Relaxed point defects in TiN (Fm-3m)

Each is one defect in a periodic cell, named by the atoms that it adds and removes. Nearby atoms may have rearranged, and its site needn't be the most stable one. Unless it was free, the lattice is the bulk crystal's, which may come from another functional.

Ga in place of one Ti atom (GaN36Ti35), relaxed in r2SCAN:
72
Lattice="0 -4.2324 8.4648 8.4648 0 4.2324 -4.2324 8.4648 0" pbc="T T T"
Ga 0 0 0
N -2.116 4.232 0
N 0 -0.001 2.088
Ti 2.137 0.003 2.125
N 4.232 0 2.116
Ti 0.002 2.123 2.133
N 2.117 2.12 2.117
Ti -2.114 4.227 2.118
N 0.002 4.231 2.11
Ti 2.116 4.232 2.116
N -2.113 6.346 2.119
Ti 0.006 6.347 2.118
N 0 -2.116 4.232
N 2.106 0.002 4.23
Ti 4.207 0.001 4.227
N 6.376 0 4.231
Ti -2.116 2.116 4.232
N 0 2.113 4.233
Ti 2.12 2.123 4.23
N 4.235 2.106 4.234
Ti 6.34 2.137 4.236
N -2.122 4.231 4.234
Ti -0.005 4.237 4.228
N 2.119 4.232 4.232
Ti 4.238 4.207 4.233
Ti -2.115 6.346 4.238
Ti 2.109 6.332 4.234
N 0.001 6.355 4.234
N 4.233 6.376 4.233
Ti 0.001 -0.005 4.258
Ti 0.003 -2.108 6.328
N 2.12 -2.116 6.348
Ti 4.232 -2.116 6.349
Ti 2.123 -0.002 6.345
N 4.232 0 6.346
N -2.116 2.116 6.345
Ti -0.002 2.112 6.341
N 2.116 2.116 6.349
Ti -2.099 4.231 6.342
N 4.231 4.235 6.338
N 2.113 6.348 6.349
N 0.002 -0.003 6.359
Ti 6.332 0.002 6.356
Ti 4.235 2.12 6.356
N 6.348 2.117 6.352
N 0 4.232 6.352
Ti 2.109 4.235 6.352
Ti 4.229 6.34 6.37
Ti 4.231 4.238 8.439
N -0.001 -2.144 8.464
Ti 2.123 -2.099 8.463
N 4.231 -2.122 8.463
Ti 6.347 -2.114 8.459
Ti -0.005 0.026 8.464
N 2.113 0 8.465
Ti 4.237 -0.005 8.47
N 6.355 0.002 8.464
Ti -2.108 2.095 8.461
N -0.003 2.127 8.463
Ti 2.112 2.109 8.467
N 4.232 2.119 8.465
N -2.144 4.232 8.466
Ti 0.026 4.231 8.47
N 2.127 4.231 8.467
Ti 4.227 -2.115 10.579
N 6.346 -2.113 10.578
N 4.231 0.001 10.587
Ti 6.346 0.006 10.579
N 2.116 2.113 10.581
Ti 4.231 2.109 10.564
Ti 2.095 4.229 10.572
N 4.232 4.233 10.609
